Relaxed structures: P63/mmc Ti2AlC(0001) on P4/mcc NbTe4(111)

9 cells of Ti2AlC(0001) on 1 of NbTe4(111), with [2-1-10] along [1-10]; the film is strained by +4.8% and +1.2% in the plane and −1.4% along its normal. The learned potential PET-MAD placed the film on the substrate, for up to three pairs of terminations. DFT then relaxed up to 6 Å on each side of the interface, with the rest of the substrate held and the rest of the film rigid, and the same atoms of each slab alone.

The interface (18 Al, 18 C, 6 Nb, 24 Te and 36 Ti atoms), relaxed in r2SCAN+rVV10:
102
Lattice="9.2626 0 0 4.6313 8.3056 0 0 0 38.4" pbc="T T F"
Te 9.772 3.254 6.974
Te 11.806 7.307 7.698
Te 7.207 2.935 7.825
Te 5.481 6.723 8.12
Nb 9.11 0.933 8.481
Te 8.407 6.431 8.892
Te 2.253 1.838 9.508
Nb 9.24 3.793 9.782
Te 11.487 5.622 10.001
Te 5.49 0.943 10.845
Te 8.354 1.213 11.025
Te 7.04 4.762 11.337
Nb 9.279 6.53 11.61
Te 2.504 0.197 11.934
Te 10.111 3.959 12.504
Te 3.817 3.81 12.778
Nb 4.68 1.096 13.539
Te 11.203 7.252 13.607
Te 6.896 3.031 13.819
Te 8.586 6.795 14.478
Te 5.178 6.322 15.18
Te 2.514 1.95 15.267
Nb 4.673 3.596 15.497
Te 6.269 1.409 16.104
Nb 4.586 5.706 17.752
Te 10.944 5.465 18.04
Te 9.198 0.368 18.149
Te 7.256 4.925 18.105
Te 4.129 3.074 18.231
Te 8.766 8.068 18.211
Ti 4.213 1.445 20.339
Ti 1.117 1.476 20.34
Ti 7.354 1.478 20.301
Ti 2.71 4.319 20.323
Ti 5.709 4.296 20.304
Ti 8.843 4.273 20.275
Ti 7.268 6.995 20.256
Ti 10.375 7.041 20.296
Ti 4.21 7.002 20.355
C 2.652 0.555 21.41
C 5.778 0.582 21.395
C 7.302 3.329 21.375
C 10.403 3.352 21.363
C 5.745 6.106 21.45
C 8.832 6.103 21.358
C 11.923 6.12 21.449
C 8.85 0.591 21.468
C 4.209 3.343 21.466
Ti 5.769 2.425 22.545
Ti 8.848 2.456 22.543
Ti 7.302 5.177 22.534
Ti 10.373 5.187 22.536
Ti 8.838 7.934 22.54
Ti 2.663 2.423 22.551
Ti 4.208 5.183 22.586
Ti 5.766 7.952 22.564
Ti 11.923 7.963 22.557
Al 1.128 1.47 24.788
Al 4.215 1.47 24.788
Al 7.303 1.47 24.788
Al 2.672 4.238 24.788
Al 5.759 4.238 24.788
Al 8.847 4.238 24.788
Al 4.215 7.007 24.788
Al 7.303 7.007 24.788
Al 10.39 7.007 24.788
Ti 2.672 2.403 27.005
Ti 5.76 2.403 27.005
Ti 8.847 2.403 27.005
Ti 4.216 5.172 27.005
Ti 7.303 5.172 27.005
Ti 10.391 5.172 27.005
Ti 5.76 7.94 27.005
Ti 8.847 7.94 27.005
Ti 11.935 7.94 27.005
C 2.672 0.558 28.132
C 5.759 0.558 28.132
C 8.847 0.558 28.132
C 4.216 3.327 28.132
C 7.303 3.327 28.132
C 10.391 3.327 28.132
C 5.76 6.095 28.132
C 8.847 6.095 28.132
C 11.934 6.095 28.132
Ti 1.128 1.481 29.271
Ti 4.216 1.481 29.271
Ti 7.303 1.481 29.271
Ti 2.672 4.25 29.271
Ti 5.76 4.25 29.271
Ti 8.847 4.25 29.271
Ti 4.216 7.018 29.271
Ti 7.303 7.018 29.271
Ti 10.391 7.018 29.271
Al 2.678 2.421 31.469
Al 5.765 2.421 31.469
Al 8.853 2.421 31.469
Al 4.221 5.19 31.469
Al 7.309 5.19 31.469
Al 10.396 5.19 31.469
Al 5.765 7.958 31.469
Al 8.853 7.958 31.469
Al 11.94 7.958 31.469

The slab of P4/mcc NbTe4(111) alone (6 Nb and 24 Te atoms), relaxed in r2SCAN+rVV10:
30
Lattice="9.2626 0 0 4.6313 8.3056 0 0 0 25.6" pbc="T T F"
Te 9.772 3.254 7.149
Te 11.806 7.307 7.873
Te 7.207 2.935 7.999
Te 5.481 6.723 8.295
Nb 9.11 0.933 8.656
Te 8.407 6.431 9.067
Te 2.253 1.838 9.683
Nb 9.24 3.793 9.956
Te 11.487 5.622 10.176
Te 5.49 0.943 11.02
Te 8.354 1.213 11.2
Te 7.04 4.762 11.512
Nb 9.279 6.53 11.785
Te 2.504 0.197 12.108
Te 10.111 3.959 12.679
Te 3.766 3.874 12.912
Te 11.26 7.621 13.586
Nb 4.59 1.411 13.899
Te 6.828 3.183 14.04
Te 5.389 6.636 14.455
Te 8.357 6.964 14.515
Te 2.349 2.221 15.485
Nb 4.609 4.063 15.674
Te 11.578 5.956 15.976
Te 5.457 1.437 16.612
Nb 4.679 6.921 17
Te 8.329 1.151 17.249
Te 6.629 4.966 17.628
Te 2.131 0.475 17.699
Te 4.078 4.572 18.47

The strained slab of P63/mmc Ti2AlC(0001) alone (18 Al, 18 C and 36 Ti atoms), relaxed in r2SCAN+rVV10:
72
Lattice="9.2626 0 0 4.6313 8.3056 0 0 0 25.6" pbc="T T F"
Ti 1.132 1.48 7.23
Ti 4.22 1.48 7.23
Ti 7.307 1.48 7.23
Ti 2.676 4.249 7.229
Ti 5.764 4.249 7.23
Ti 8.851 4.249 7.229
Ti 4.22 7.017 7.229
Ti 7.307 7.017 7.229
Ti 10.395 7.017 7.23
C 2.676 0.554 8.282
C 5.764 0.554 8.282
C 8.851 0.554 8.282
C 4.22 3.323 8.282
C 7.308 3.323 8.282
C 10.395 3.323 8.282
C 5.764 6.091 8.282
C 8.851 6.091 8.282
C 11.939 6.091 8.282
Ti 2.675 2.4 9.451
Ti 5.763 2.4 9.451
Ti 8.85 2.4 9.451
Ti 4.219 5.168 9.451
Ti 7.306 5.168 9.451
Ti 10.394 5.168 9.451
Ti 5.763 7.937 9.451
Ti 8.85 7.937 9.451
Ti 11.938 7.937 9.451
Al 1.138 1.455 11.679
Al 4.226 1.455 11.679
Al 7.313 1.455 11.679
Al 2.682 4.223 11.679
Al 5.769 4.223 11.679
Al 8.857 4.223 11.679
Al 4.226 6.992 11.679
Al 7.313 6.992 11.679
Al 10.401 6.992 11.679
Ti 2.682 2.389 13.895
Ti 5.77 2.389 13.895
Ti 8.857 2.389 13.895
Ti 4.226 5.157 13.895
Ti 7.314 5.157 13.895
Ti 10.401 5.157 13.895
Ti 5.77 7.926 13.895
Ti 8.857 7.926 13.895
Ti 11.945 7.926 13.895
C 2.682 0.544 15.023
C 5.77 0.544 15.023
C 8.857 0.544 15.023
C 4.226 3.312 15.023
C 7.314 3.312 15.023
C 10.401 3.312 15.023
C 5.77 6.081 15.023
C 8.857 6.081 15.023
C 11.945 6.081 15.023
Ti 1.139 1.467 16.162
Ti 4.226 1.467 16.162
Ti 7.314 1.467 16.162
Ti 2.682 4.235 16.162
Ti 5.77 4.235 16.162
Ti 8.857 4.235 16.162
Ti 4.226 7.004 16.162
Ti 7.314 7.004 16.162
Ti 10.401 7.004 16.162
Al 2.688 2.406 18.359
Al 5.775 2.406 18.359
Al 8.863 2.406 18.359
Al 4.232 5.175 18.359
Al 7.319 5.175 18.359
Al 10.407 5.175 18.359
Al 5.775 7.943 18.359
Al 8.863 7.943 18.359
Al 11.95 7.943 18.359

The interface (18 Al, 18 C, 6 Nb, 24 Te and 36 Ti atoms), relaxed in r2SCAN+rVV10:
102
Lattice="9.2626 0 0 4.6313 8.3056 0 0 0 38.4" pbc="T T F"
Te 9.772 3.254 7.162
Te 11.806 7.307 7.886
Te 7.207 2.935 8.013
Te 5.481 6.723 8.309
Nb 9.11 0.933 8.669
Te 8.407 6.431 9.08
Te 2.253 1.838 9.696
Nb 9.24 3.793 9.97
Te 11.487 5.622 10.19
Te 5.49 0.943 11.033
Te 8.354 1.213 11.214
Te 7.04 4.762 11.525
Nb 9.279 6.53 11.799
Te 2.504 0.197 12.122
Te 10.111 3.959 12.693
Te 3.789 3.787 12.884
Te 11.363 7.429 13.595
Nb 4.648 1.055 13.71
Te 6.822 3.05 14.075
Te 8.418 6.754 14.631
Te 5.471 6.5 15.135
Te 2.391 2.012 15.331
Nb 4.509 3.777 15.635
Te 5.864 1.395 16.281
Te 11.944 5.757 16.541
Te 7.972 4.557 17.878
Nb 5.231 6.031 17.898
Te 2.431 0.113 18.03
Te 8.157 0.311 18.545
Te 4.182 3.365 18.463
Al 8.286 2.671 20.035
Al 1.882 2.059 20.125
Al 9.665 5.173 20.113
Al 3.538 5.437 20.11
Al 6.675 5.002 20.212
Al 5.44 7.567 20.215
Al 11.016 7.621 20.195
Al 5.541 2.013 20.291
Al 8.353 7.739 20.274
Ti 8.257 0.407 22.283
Ti 3.655 3.184 22.328
Ti 9.821 3.214 22.301
Ti 11.345 5.951 22.346
Ti 2.114 0.408 22.392
Ti 5.173 0.415 22.395
Ti 6.737 3.186 22.364
Ti 5.173 5.932 22.388
Ti 8.249 5.959 22.39
C 6.74 1.327 23.489
C 9.803 1.341 23.45
C 3.64 1.353 23.506
C 5.173 4.096 23.489
C 8.28 4.104 23.491
C 11.361 4.101 23.455
C 6.714 6.872 23.523
C 9.811 6.869 23.512
C 12.891 6.884 23.478
Ti 2.085 2.273 24.587
Ti 5.185 2.265 24.611
Ti 8.28 2.255 24.58
Ti 3.629 5.023 24.598
Ti 6.724 5.02 24.615
Ti 9.82 5.022 24.602
Ti 5.164 7.807 24.593
Ti 8.266 7.8 24.627
Ti 11.365 7.796 24.604
Al 2.089 0.438 26.862
Al 5.176 0.438 26.862
Al 8.264 0.438 26.862
Al 3.632 3.207 26.862
Al 6.72 3.207 26.862
Al 9.807 3.207 26.862
Al 5.176 5.975 26.862
Al 8.264 5.975 26.862
Al 11.351 5.975 26.862
Ti 2.09 2.268 29.082
Ti 5.178 2.268 29.082
Ti 8.265 2.268 29.082
Ti 3.634 5.036 29.082
Ti 6.721 5.036 29.082
Ti 9.809 5.036 29.082
Ti 5.178 7.805 29.082
Ti 8.265 7.805 29.082
Ti 11.353 7.805 29.082
C 3.634 1.346 30.225
C 6.722 1.346 30.225
C 9.809 1.346 30.225
C 5.178 4.114 30.225
C 8.265 4.114 30.225
C 11.353 4.114 30.225
C 6.722 6.883 30.225
C 9.809 6.883 30.225
C 12.897 6.883 30.225
Ti 2.09 0.421 31.297
Ti 5.177 0.421 31.297
Ti 8.265 0.421 31.297
Ti 3.634 3.189 31.297
Ti 6.721 3.189 31.297
Ti 9.809 3.189 31.297
Ti 5.177 5.958 31.297
Ti 8.265 5.958 31.297
Ti 11.352 5.958 31.297

The strained slab of P63/mmc Ti2AlC(0001) alone (18 Al, 18 C and 36 Ti atoms), relaxed in r2SCAN+rVV10:
72
Lattice="9.2626 0 0 4.6313 8.3056 0 0 0 25.6" pbc="T T F"
Al 2.098 2.234 7.223
Al 5.185 2.234 7.223
Al 8.273 2.234 7.223
Al 3.641 5.002 7.223
Al 6.729 5.003 7.223
Al 9.817 5.003 7.223
Al 5.186 7.771 7.223
Al 8.273 7.771 7.223
Al 11.36 7.77 7.223
Ti 2.093 0.401 9.404
Ti 5.181 0.401 9.404
Ti 8.268 0.401 9.404
Ti 3.637 3.169 9.404
Ti 6.724 3.169 9.404
Ti 9.812 3.169 9.404
Ti 5.181 5.938 9.404
Ti 8.268 5.938 9.404
Ti 11.355 5.938 9.404
C 3.636 1.321 10.548
C 6.724 1.321 10.548
C 9.811 1.321 10.548
C 5.18 4.09 10.548
C 8.267 4.09 10.548
C 11.355 4.09 10.548
C 6.724 6.858 10.548
C 9.811 6.858 10.548
C 12.899 6.858 10.548
Ti 2.093 2.245 11.657
Ti 5.18 2.245 11.657
Ti 8.268 2.245 11.657
Ti 3.636 5.014 11.657
Ti 6.724 5.014 11.657
Ti 9.811 5.014 11.657
Ti 5.18 7.782 11.657
Ti 8.268 7.782 11.657
Ti 11.355 7.782 11.657
Al 2.09 0.424 13.923
Al 5.177 0.424 13.923
Al 8.265 0.424 13.923
Al 3.634 3.192 13.923
Al 6.721 3.192 13.923
Al 9.809 3.192 13.923
Al 5.177 5.961 13.923
Al 8.265 5.961 13.923
Al 11.352 5.961 13.923
Ti 2.091 2.253 16.143
Ti 5.179 2.253 16.143
Ti 8.267 2.253 16.143
Ti 3.635 5.022 16.143
Ti 6.723 5.022 16.143
Ti 9.81 5.022 16.143
Ti 5.179 7.79 16.143
Ti 8.267 7.79 16.143
Ti 11.354 7.79 16.143
C 3.635 1.331 17.287
C 6.723 1.331 17.287
C 9.81 1.331 17.287
C 5.179 4.1 17.287
C 8.267 4.1 17.287
C 11.354 4.1 17.287
C 6.723 6.868 17.287
C 9.81 6.868 17.287
C 12.898 6.868 17.287
Ti 2.091 0.406 18.358
Ti 5.179 0.406 18.358
Ti 8.266 0.406 18.358
Ti 3.635 3.175 18.358
Ti 6.722 3.175 18.358
Ti 9.81 3.175 18.358
Ti 5.179 5.943 18.358
Ti 8.266 5.943 18.358
Ti 11.354 5.943 18.358
